Relaxed structures from a DFT study of interstitial O near the interface of amorphous HfO2 on amorphous InGaZn4O7

They can include metastable forms and reference structures, such as a clean host or a free molecule. Learned potentials proposed many of the starting structures, and made any amorphous part.

A periodic cell (Ga11Hf40In11O158Zn44), relaxed in r2SCAN:
264
Lattice="11 0 0 0 11 0 0 0 26.5684" pbc="T T T"
O 4.392 8.607 0.133
O 10.947 7.108 0.535
O 2.953 6.474 0.652
In 1.474 2.514 0.813
O 6.764 8.973 0.934
O 9.724 9.491 0.858
Zn 0.164 10.78 1.02
Zn 7.335 7.118 1.113
O 6.17 5.545 1.281
Zn 5.921 1.795 1.427
O 1.302 4.473 1.452
Zn 2.869 8.362 1.452
O 1.862 9.956 1.491
O 5.178 10.985 1.52
In 8.001 10.505 1.583
O 10.871 1.579 1.945
Zn 4.44 6.035 1.964
Zn 3.336 0.043 2.142
Zn 10.188 7.934 2.169
O 7.83 1.448 2.271
O 2.636 1.848 2.44
Zn 5.546 9.165 2.548
O 5.455 3.21 2.643
Zn 6.953 4.393 2.646
Ga 9.332 2.348 2.738
O 8.912 4.113 2.755
O 8.43 7.299 2.768
O 4.254 7.806 2.877
Zn 1.456 5.201 3.183
O 3.45 5.424 3.586
O 0.124 6.557 3.591
O 7.059 10 3.598
Zn 1.021 1.806 3.672
In 3.711 3.22 3.689
O 10.271 9.189 3.913
O 4.019 10.573 4.003
In 9.015 5.774 4.124
Zn 5.794 0.296 4.392
O 10.092 1.832 4.431
O 1.706 3.542 4.387
O 6.968 5.112 4.5
Zn 8.231 8.739 4.479
Ga 3.633 7.038 4.605
O 2.209 8.36 4.561
Ga 0.421 7.966 4.753
Zn 10.174 10.927 4.754
O 1.312 0.293 5.1
O 4.967 2.088 5.055
Ga 2.767 10.029 5.167
Zn 6.185 3.569 5.282
O 8.301 7.239 5.695
O 5.049 7.394 5.723
O 10.163 5.085 5.809
O 7.903 2.803 5.941
Zn 9.802 3.175 5.872
Zn 1.149 4.741 5.879
Zn 6.554 6.208 6.131
O 8.927 10.315 6.127
O 2.451 6.132 6.239
O 5.981 10.821 6.389
Ga 1.214 1.361 6.638
O 0.134 7.939 6.567
Zn 4.708 1.356 6.804
Zn 5.323 8.975 6.771
O 0.543 3.041 6.883
O 5.337 4.502 6.886
O 3.279 9.476 6.9
Ga 7.671 0.265 7.029
O 7.757 2.169 7.269
In 9.489 6.595 7.335
O 2.866 1.12 7.414
Zn 10.299 9.553 7.423
Zn 3.722 5.328 7.502
Zn 2.018 7.709 7.526
O 0.067 0.366 7.691
O 7.621 5.527 7.955
O 6.332 8.315 8.359
In 6.526 3.661 8.45
Ga 2.665 10.475 8.48
O 5.19 2.004 8.572
Zn 0.646 3.898 8.698
O 10.683 5.571 8.735
O 7.639 0.128 8.836
O 9.418 8.382 8.778
O 1.398 9.143 8.802
O 2.61 4.164 8.886
O 3.467 6.921 8.857
Zn 3.293 2.365 9.238
Ga 0.224 0.945 9.443
Zn 4.635 8.353 9.479
In 6.736 6.452 9.6
O 4.176 10.238 9.621
Zn 5.73 0.518 9.674
O 2.03 0.784 9.844
O 10.704 2.627 9.818
In 7.701 9.284 9.881
O 5.331 4.902 10.032
In 10.955 8.958 10.35
O 7.346 3.114 10.437
O 10.092 10.9 10.397
Zn 8.224 1.337 10.473
In 3.266 5.523 10.456
Ga 10.283 5.922 10.468
O 8.427 6.128 10.88
O 6.065 7.991 10.878
O 4.048 2.109 11.075
O 0.556 7.107 11.069
O 6.886 10.986 11.168
Zn 5.559 3.355 11.385
O 8.966 8.862 11.544
Zn 8.407 4.269 11.643
In 3.309 10.994 11.552
O 10.403 4.563 11.732
Zn 10.76 2.639 11.775
O 1.567 9.79 11.924
O 2.268 4.61 12.085
O 3.714 6.9 12.089
Zn 2.069 7.956 12.188
O 9.077 1.614 12.314
Zn 9.412 10.646 12.268
Zn 2.716 2.683 12.405
Zn 8.303 7.37 12.568
Ga 5.163 7.952 12.602
O 4.692 9.737 12.594
O 1.003 1.819 12.974
Zn 6.347 10.793 13.001
Zn 0.543 5.461 13.08
O 5.126 4.023 13.177
O 6.548 7.024 13.431
O 3.7 0.93 13.483
O 8.169 4.113 13.569
Zn 3.467 5.123 13.621
Zn 1.037 10.868 13.706
O 6.53 1.634 13.815
O 1.389 7.121 13.786
Ga 8.266 2.284 13.891
O 9.562 6.657 13.886
O 10.205 9.975 13.893
Zn 6.468 5.084 13.992
Zn 10.744 8.126 14.346
O 7.154 9.585 14.305
O 2.933 3.209 14.39
O 10.92 4.265 14.636
Zn 4.064 10.26 14.62
Hf 4.786 2.241 14.693
O 4.515 8.204 14.723
O 2.172 9.716 14.884
Hf 1.119 2.689 14.99
O 9.322 1.528 15.195
Hf 9.271 5.252 15.348
O 3.099 5.753 15.442
Hf 2.576 7.71 15.433
Hf 8.742 10.319 15.388
Hf 6.508 7.843 15.543
O 0.979 0.851 15.607
O 7.258 5.89 15.621
O 4.75 0.69 16.033
O 5.088 3.769 16.046
O 8.471 8.334 16.118
O 8.187 3.747 16.229
O 0.644 7.931 16.168
O 7.525 0.465 16.54
O 10.246 9.989 16.638
O 1.828 3.31 16.807
Hf 1.309 10.273 16.876
O 5.371 6.569 17.019
O 5.872 9.102 17.017
Hf 3.378 4.635 17.131
O 9.81 6.014 17.125
Hf 8.724 2.061 17.237
O 2.902 8.78 17.193
Hf 6.597 4.712 17.383
Hf 10.104 8.016 17.482
Hf 5.839 0.072 17.67
O 1.946 0.693 18.088
O 10.242 3.507 18.065
Hf 4.466 7.922 18.198
O 10.158 1.023 18.294
O 7.238 2.868 18.339
O 2.964 6.232 18.318
Hf 0.905 2.3 18.512
O 4.882 4.273 18.505
O 7.68 5.811 18.742
O 0.34 9.375 18.653
O 8.745 8.659 18.919
O 7.5 0.295 19.001
O 4.73 9.876 18.976
O 5.088 1.487 19.208
O 2.311 3.8 19.213
Hf 9.564 5.106 19.185
O 0.261 6.817 19.301
Hf 9.357 10.598 19.567
O 5.628 7.411 19.834
Hf 4.183 3.226 20.089
Hf 1.829 5.664 20.088
Hf 7.205 1.983 20.324
Hf 7.654 7.679 20.297
O 8.645 3.631 20.384
Hf 1.073 8.774 20.388
O 0.626 1.99 20.512
O 2.744 7.559 20.622
O 2.392 10.311 20.565
Hf 4.353 10.967 20.563
O 10.941 4.661 20.737
O 8.983 1.114 20.847
O 8.968 6.391 20.943
O 5.891 3.408 21.11
O 10.872 10.339 21.052
O 3.329 1.667 21.179
O 3.562 4.986 21.197
O 8.342 9.508 21.284
O 6.161 0.511 21.433
Hf 10.01 2.736 21.566
Hf 4.683 7.364 21.673
Hf 1.581 0.719 21.84
O 4.704 9.434 21.893
O 10.95 7.97 22.055
O 6.702 7.977 22.163
O 1.397 5.922 22.314
Hf 10.207 5.888 22.476
O 5.747 5.87 22.631
O 7.849 2.523 22.665
Hf 6.588 10.027 22.716
Hf 9.883 9.856 22.845
O 10.838 1.137 22.949
O 1.716 3.222 22.928
Hf 6.537 4.056 22.974
O 1.628 9.706 22.994
Hf 2.936 4.648 23.14
O 10.294 3.931 23.202
O 3.567 7.283 23.363
O 8.271 5.472 23.453
Hf 1.535 7.694 23.457
O 4.617 3.469 23.628
O 8.28 10.873 23.557
O 2.393 0.972 23.767
O 8.836 8.249 23.772
Hf 7.103 7.068 24.094
O 5.723 0.592 24.234
Hf 0.528 2.459 24.48
O 10.953 6.707 24.471
O 6.057 8.885 24.509
Hf 7.756 1.492 24.652
O 10.778 9.664 24.731
O 2.454 5.669 24.848
Hf 4.069 1.868 24.853
Zn 9.13 4.131 24.898
O 7.17 3.557 24.973
Hf 1.847 10.419 24.985
O 9.54 2.088 25.108
O 5.589 6.103 25.237
O 2.141 8.4 25.279
Hf 3.906 7.156 25.47
O 2.393 2.914 25.552
Hf 9.845 8.092 25.639
O 10.979 4.099 25.735
O 3.661 0.017 25.774
O 8.175 7.008 25.912
O 0.825 0.87 26.017
Hf 5.559 10.174 26.074
Zn 5.89 4.392 26.246
O 7.29 0.373 26.311
O 5.087 2.603 26.399
Hf 1.09 5.641 26.391

A periodic cell (Ga11Hf40In11O158Zn44, charge -2), relaxed in r2SCAN:
264
Lattice="11 0 0 0 11 0 0 0 26.5684" pbc="T T T"
O 4.389 8.605 0.107
O 10.937 7.085 0.529
O 2.936 6.493 0.638
In 1.385 2.492 0.868
O 6.771 8.92 0.899
O 9.752 9.45 0.867
Zn 7.327 7.047 1.121
Zn 0.176 10.755 1.127
O 6.126 5.468 1.342
O 1.284 4.48 1.416
Zn 2.888 8.395 1.455
O 1.913 10 1.517
O 5.197 10.957 1.502
Zn 5.895 1.79 1.569
In 8.015 10.452 1.574
Zn 4.404 6.063 1.962
O 10.81 1.536 2.06
Zn 3.385 0.092 2.231
O 7.829 1.409 2.2
Zn 10.136 7.881 2.194
O 2.59 1.863 2.464
Zn 5.591 9.134 2.552
O 8.877 4.089 2.731
Zn 6.9 4.347 2.75
O 8.42 7.17 2.739
Ga 9.242 2.321 2.881
O 5.459 3.07 2.943
O 4.247 7.836 2.862
Zn 1.357 5.271 3.128
O 3.368 5.482 3.545
O 0.082 6.615 3.634
O 7.126 9.883 3.551
Zn 0.942 1.852 3.742
In 3.552 3.305 3.73
O 10.267 9.243 3.918
O 4.137 10.714 4.086
In 9.007 5.706 4.162
O 1.489 3.654 4.27
Zn 6.024 0.238 4.484
O 2.226 8.429 4.524
O 9.994 1.898 4.588
O 7.04 4.917 4.644
Ga 3.592 7.05 4.621
Zn 8.277 8.802 4.64
Ga 0.435 8.047 4.761
Zn 10.154 10.98 4.796
O 1.361 0.334 5.094
Ga 2.844 10.074 5.181
O 7.045 1.674 5.298
Zn 6.067 3.361 5.273
O 4.226 2.71 5.546
O 5.065 7.408 5.649
O 8.312 7.21 5.696
Zn 1.094 4.72 5.869
O 10.092 4.985 5.873
Zn 6.553 6.186 6.102
O 8.865 10.367 6.11
Zn 9.651 3.086 6.236
O 2.435 6.123 6.228
O 5.892 10.736 6.519
O 0.143 7.985 6.572
Zn 4.72 1.302 6.711
Ga 1.307 1.359 6.661
Ga 7.633 0.654 6.796
Zn 5.356 8.926 6.779
O 0.636 3.029 6.915
O 3.248 9.409 6.899
O 5.482 4.716 6.987
In 9.544 6.586 7.343
Zn 10.188 9.609 7.393
O 2.915 1.045 7.493
O 8.349 2.455 7.522
Zn 3.732 5.276 7.46
Zn 2.029 7.717 7.551
O 0.143 0.331 7.68
O 7.802 5.556 8.057
In 6.716 3.689 8.333
O 6.381 8.252 8.357
O 5.349 2.042 8.483
Ga 2.753 10.425 8.506
O 7.727 0.202 8.651
Zn 0.702 3.863 8.715
O 10.787 5.565 8.751
O 9.46 8.379 8.751
O 2.663 4.128 8.9
O 3.491 6.915 8.861
O 1.49 9.121 8.911
Zn 3.459 2.354 9.171
Ga 0.362 0.853 9.444
Zn 8.697 1.769 9.464
Zn 4.679 8.352 9.454
In 6.791 6.43 9.625
O 4.285 10.259 9.619
Zn 5.943 0.635 9.666
O 10.624 2.516 9.748
In 7.733 9.348 9.739
O 2.119 0.816 9.904
O 5.387 4.913 10.103
O 7.461 3.117 10.349
O 10.158 10.872 10.347
In 3.346 5.504 10.441
In 10.952 8.937 10.371
Ga 10.307 5.895 10.469
O 8.475 6.088 10.931
O 6.071 7.967 10.864
O 4.162 2.103 11.039
O 0.543 7.094 11.125
O 7.003 10.905 11.124
Zn 5.677 3.339 11.327
O 8.953 8.862 11.469
In 3.386 10.985 11.519
Zn 8.475 4.182 11.637
O 10.48 4.503 11.696
Zn 10.77 2.562 11.76
O 1.629 9.792 11.935
Zn 9.104 10.768 12.044
O 2.324 4.593 12.07
O 3.731 6.868 12.141
Zn 2.101 7.953 12.17
O 9.119 1.691 12.342
Zn 2.803 2.672 12.362
Zn 8.317 7.389 12.523
Ga 5.197 7.94 12.539
O 4.706 9.713 12.611
O 1.081 1.827 12.949
Zn 6.369 10.789 12.926
Zn 0.61 5.446 13.031
O 5.193 3.994 13.161
O 3.783 0.947 13.45
O 6.556 7.044 13.432
O 8.214 4.142 13.588
Zn 3.535 5.129 13.589
Zn 0.972 10.857 13.619
O 6.584 1.608 13.823
O 1.374 7.138 13.773
O 10.124 10.023 13.773
Ga 8.307 2.3 13.875
O 9.545 6.693 13.894
Zn 6.506 5.104 13.963
Zn 10.73 8.187 14.257
O 7.109 9.603 14.314
O 2.989 3.215 14.386
O 10.96 4.287 14.629
Zn 4.065 10.265 14.593
Hf 4.841 2.241 14.669
O 4.5 8.223 14.779
O 2.159 9.743 14.865
Hf 1.167 2.703 14.953
O 9.321 1.554 15.227
Hf 9.293 5.267 15.32
Hf 8.736 10.362 15.312
O 3.11 5.766 15.416
Hf 2.56 7.724 15.404
Hf 6.498 7.861 15.52
O 0.978 0.877 15.58
O 7.269 5.911 15.62
O 4.759 0.7 16.033
O 5.124 3.78 16.041
O 0.621 7.975 16.132
O 8.459 8.376 16.093
O 8.207 3.781 16.257
O 7.526 0.469 16.543
O 10.232 10.031 16.579
O 1.853 3.315 16.802
Hf 1.288 10.284 16.826
O 5.365 6.552 17.025
O 5.875 9.094 17.032
Hf 3.403 4.641 17.091
O 9.813 6.041 17.121
Hf 8.725 2.065 17.228
O 2.873 8.769 17.192
Hf 6.603 4.722 17.369
Hf 10.059 8.058 17.415
Hf 5.841 0.065 17.657
O 1.935 0.685 18.067
O 10.263 3.52 18.067
Hf 4.45 7.922 18.18
O 10.147 1.032 18.301
O 7.233 2.865 18.342
O 2.959 6.211 18.308
Hf 0.914 2.298 18.503
O 4.882 4.263 18.501
O 0.288 9.395 18.627
O 7.684 5.828 18.757
O 8.729 8.654 18.904
O 7.488 0.285 19.01
O 4.713 9.873 18.968
O 5.08 1.479 19.212
O 2.308 3.776 19.237
Hf 9.575 5.108 19.176
O 0.293 6.837 19.338
Hf 9.352 10.592 19.558
O 5.611 7.396 19.821
Hf 4.182 3.212 20.075
Hf 1.841 5.658 20.08
Hf 7.203 1.977 20.324
Hf 7.646 7.644 20.265
Hf 1.05 8.751 20.342
O 8.651 3.626 20.371
O 0.632 1.972 20.511
O 2.744 7.56 20.606
O 2.382 10.293 20.562
Hf 4.346 10.952 20.561
O 10.949 4.655 20.726
O 8.979 1.104 20.846
O 8.982 6.388 20.94
O 10.865 10.32 21.045
O 5.88 3.397 21.119
O 3.327 1.651 21.192
O 3.579 5 21.187
O 8.328 9.488 21.276
O 6.155 0.495 21.435
Hf 10.016 2.724 21.554
Hf 4.676 7.337 21.66
Hf 1.582 0.697 21.85
O 4.71 9.41 21.876
O 6.701 7.929 22.139
O 10.953 7.978 22.051
O 1.401 5.928 22.308
Hf 10.218 5.877 22.47
O 7.843 2.518 22.656
O 5.71 5.846 22.667
Hf 6.602 9.985 22.686
Hf 9.877 9.841 22.838
O 10.835 1.135 22.939
O 1.724 3.243 22.954
Hf 6.525 4.03 22.989
O 1.638 9.727 23.015
Hf 2.957 4.657 23.133
O 10.291 3.927 23.183
O 8.253 5.45 23.444
O 3.558 7.292 23.357
Hf 1.53 7.713 23.45
O 8.272 10.866 23.526
O 4.606 3.454 23.669
O 2.349 0.996 23.809
O 8.821 8.238 23.771
Hf 7.096 7.049 24.1
O 5.713 0.613 24.268
Hf 0.536 2.446 24.488
O 10.952 6.703 24.457
O 6.057 8.874 24.48
Hf 7.75 1.458 24.657
O 10.765 9.645 24.72
O 2.469 5.65 24.842
Hf 4.054 1.877 24.932
Zn 9.12 4.108 24.883
O 7.154 3.527 24.982
Hf 1.83 10.424 25.023
O 9.539 2.081 25.084
O 5.591 6.096 25.276
O 2.12 8.394 25.282
Hf 3.9 7.152 25.465
O 2.369 2.888 25.621
Hf 9.837 8.078 25.649
O 10.965 4.095 25.711
O 3.654 0.005 25.774
O 8.176 6.97 25.906
O 0.782 0.851 26.061
Hf 5.572 10.165 26.072
O 7.351 0.277 26.263
Zn 5.896 4.368 26.272
Hf 1.084 5.634 26.366
O 5.083 2.587 26.496

A periodic cell (Ga11Hf40In11O158Zn44, charge -2), relaxed in r2SCAN:
264
Lattice="11 0 0 0 11 0 0 0 26.5684" pbc="T T T"
O 4.391 8.597 0.125
O 10.948 7.086 0.566
O 2.961 6.444 0.666
In 1.43 2.487 0.865
O 6.765 8.945 0.939
O 9.722 9.458 0.897
Zn 0.155 10.752 1.095
Zn 7.364 7.097 1.152
O 6.195 5.531 1.29
O 1.897 9.945 1.405
Zn 5.904 1.781 1.459
O 1.282 4.456 1.478
Zn 2.899 8.341 1.487
O 5.187 10.968 1.508
In 7.995 10.479 1.617
Zn 4.452 5.97 1.981
O 10.831 1.534 2.054
Zn 3.344 0.036 2.158
Zn 10.161 7.871 2.215
O 7.789 1.409 2.355
O 2.627 1.825 2.457
O 5.392 3.259 2.555
Zn 5.548 9.13 2.583
O 8.908 4.069 2.74
Zn 6.944 4.365 2.685
O 8.446 7.187 2.811
Ga 9.283 2.303 2.905
O 4.265 7.752 2.863
Zn 1.481 5.154 3.225
O 3.464 5.386 3.604
O 7.1 9.914 3.589
Zn 0.972 1.829 3.721
In 3.731 3.178 3.732
O 0.113 6.448 3.7
O 10.31 9.138 3.927
O 4.081 10.476 3.966
In 9.049 5.638 4.205
Zn 5.857 0.239 4.415
O 1.715 3.509 4.409
O 2.22 8.322 4.516
Zn 8.266 8.705 4.544
O 9.999 1.829 4.605
O 7.025 4.95 4.575
Ga 3.635 6.999 4.628
Ga 0.448 7.911 4.784
Zn 10.233 10.904 4.774
O 1.392 0.291 5.012
O 4.985 2.037 5.013
Ga 2.817 9.979 5.155
Zn 6.303 3.4 5.392
O 8.332 7.167 5.702
O 5.084 7.424 5.675
Zn 1.054 4.649 5.912
O 10.049 4.84 5.96
Zn 6.535 6.166 6.119
O 8.975 10.336 6.136
O 2.422 6.065 6.227
O 6.143 10.834 6.334
Zn 9.611 2.912 6.514
Ga 1.399 1.338 6.573
O 7.544 2.458 6.605
O 0.16 7.872 6.59
Zn 5.455 9.029 6.714
Zn 4.87 1.262 6.824
O 5.389 4.552 6.864
O 3.261 9.445 6.889
O 0.687 2.956 6.966
Ga 7.935 0.6 7.06
O 3.027 1.13 7.37
In 9.514 6.529 7.361
Zn 10.277 9.508 7.362
Zn 3.741 5.271 7.479
O 0.592 0.01 7.635
Zn 2.046 7.625 7.577
O 7.695 5.478 7.984
O 9.397 1.595 8.083
In 6.646 3.602 8.342
O 6.35 8.21 8.294
Ga 2.52 10.449 8.451
O 5.267 2.031 8.58
O 7.395 0.023 8.716
Zn 0.803 3.959 8.723
O 9.445 8.367 8.749
O 10.77 5.591 8.771
O 3.562 6.847 8.83
O 2.742 4.15 8.883
O 1.583 8.907 9.007
Ga 10.997 1.067 9.121
Zn 3.288 2.278 9.178
Zn 4.627 8.379 9.362
In 6.73 6.414 9.575
O 4.166 10.239 9.579
Zn 5.714 0.488 9.687
O 1.974 0.749 9.779
In 7.707 9.263 9.785
O 0.079 2.694 9.923
Zn 8.345 1.34 10.051
O 5.388 4.881 10.083
In 10.965 9.016 10.34
O 10.062 10.942 10.267
O 7.41 3.082 10.358
In 3.361 5.489 10.455
Ga 10.29 5.922 10.491
O 6.075 8.009 10.808
O 8.424 6.106 10.876
O 4.043 2.1 11.049
O 7.024 0.018 11.151
O 0.463 7.151 11.172
Zn 5.606 3.294 11.315
In 3.243 0.006 11.456
O 8.956 8.878 11.487
Zn 8.446 4.2 11.597
Zn 10.831 2.617 11.786
O 10.412 4.569 11.766
O 1.54 9.808 11.965
O 2.297 4.627 12.094
O 3.718 6.914 12.088
Zn 2.065 7.959 12.127
Zn 9.238 10.724 12.127
O 9.115 1.695 12.26
Zn 2.746 2.692 12.401
Zn 8.3 7.376 12.505
Ga 5.178 7.993 12.482
O 4.67 9.763 12.539
Zn 6.33 10.827 12.922
O 1.046 1.841 13.058
O 5.153 4.013 13.139
Zn 0.574 5.5 13.052
O 6.515 7.075 13.4
O 3.743 0.964 13.46
O 8.183 4.153 13.562
Zn 3.509 5.146 13.605
Zn 0.972 10.899 13.673
O 6.557 1.643 13.801
Ga 8.286 2.31 13.812
O 1.375 7.182 13.775
O 10.126 10.05 13.811
Zn 6.477 5.118 13.937
O 9.523 6.725 13.892
Zn 10.723 8.205 14.258
O 7.082 9.631 14.306
O 2.97 3.247 14.418
Zn 4.04 10.301 14.565
Hf 4.816 2.256 14.671
O 10.947 4.33 14.666
O 4.471 8.286 14.763
O 2.128 9.815 14.913
Hf 1.148 2.751 15.011
O 9.274 1.564 15.179
Hf 9.266 5.299 15.319
Hf 8.698 10.377 15.33
O 3.104 5.818 15.419
Hf 2.542 7.773 15.405
Hf 6.465 7.884 15.501
O 7.235 5.932 15.596
O 0.917 0.956 15.707
O 4.758 0.731 16.042
O 5.123 3.81 16.028
O 0.599 7.998 16.133
O 8.425 8.39 16.093
O 8.202 3.81 16.255
O 7.521 0.486 16.564
O 10.2 10.049 16.594
O 1.875 3.364 16.848
Hf 1.262 10.316 16.875
O 5.337 6.557 17.023
O 5.854 9.104 17.028
Hf 3.42 4.689 17.09
O 9.791 6.064 17.121
Hf 8.735 2.091 17.204
O 2.853 8.777 17.212
Hf 6.596 4.73 17.365
Hf 10.03 8.078 17.41
Hf 5.828 0.077 17.668
O 1.942 0.692 18.13
O 10.26 3.536 18.062
Hf 4.439 7.933 18.189
O 10.131 1.049 18.312
O 7.232 2.848 18.322
O 2.964 6.221 18.345
Hf 0.911 2.311 18.52
O 4.879 4.258 18.503
O 0.265 9.403 18.64
O 7.671 5.819 18.755
O 8.716 8.656 18.914
O 7.464 0.256 19.031
O 4.698 9.882 18.974
O 5.075 1.485 19.223
Hf 9.559 5.115 19.185
O 2.29 3.773 19.298
O 0.296 6.841 19.363
Hf 9.342 10.598 19.568
O 5.61 7.418 19.832
Hf 4.175 3.218 20.088
Hf 1.835 5.655 20.111
Hf 7.192 1.972 20.307
Hf 7.641 7.671 20.295
O 8.638 3.625 20.367
Hf 1.035 8.742 20.356
O 0.609 1.976 20.526
O 2.732 7.564 20.648
O 2.373 10.284 20.582
Hf 4.335 10.952 20.573
O 10.924 4.662 20.746
O 8.964 1.106 20.851
O 8.969 6.395 20.946
O 5.886 3.394 21.119
O 10.861 10.319 21.061
O 3.318 1.649 21.203
O 3.591 5.013 21.206
O 8.339 9.496 21.294
O 6.146 0.505 21.441
Hf 9.992 2.727 21.572
Hf 4.677 7.346 21.672
Hf 1.564 0.693 21.85
O 4.696 9.421 21.902
O 10.951 7.967 22.066
O 6.695 7.964 22.165
O 1.399 5.914 22.325
Hf 10.211 5.881 22.479
O 5.75 5.857 22.641
O 7.864 2.525 22.672
Hf 6.585 10.021 22.72
O 10.825 1.137 22.949
Hf 9.881 9.842 22.861
O 1.745 3.24 22.971
Hf 6.541 4.042 22.981
O 1.617 9.711 23.04
O 10.305 3.924 23.206
Hf 2.965 4.666 23.151
O 3.567 7.253 23.375
O 8.277 5.466 23.451
Hf 1.54 7.696 23.459
O 4.625 3.458 23.642
O 8.279 10.868 23.561
O 2.328 0.975 23.814
O 8.84 8.238 23.786
Hf 7.104 7.059 24.105
O 5.733 0.576 24.242
Hf 0.547 2.441 24.492
O 10.961 6.704 24.482
O 6.072 8.875 24.512
Hf 7.755 1.479 24.673
O 10.759 9.662 24.762
Hf 4.055 1.862 24.87
Zn 9.145 4.114 24.899
O 2.462 5.638 24.872
O 7.187 3.554 24.979
O 9.546 2.075 25.106
Hf 1.832 10.404 25.051
O 5.591 6.087 25.246
O 2.132 8.373 25.291
Hf 3.903 7.131 25.49
O 2.397 2.878 25.614
O 10.989 4.084 25.742
Hf 9.849 8.076 25.663
O 3.671 0 25.761
O 8.179 6.993 25.923
O 0.796 0.86 26.073
Hf 5.572 10.159 26.087
O 7.318 0.351 26.325
Zn 5.915 4.374 26.273
O 5.127 2.569 26.376
Hf 1.096 5.621 26.417
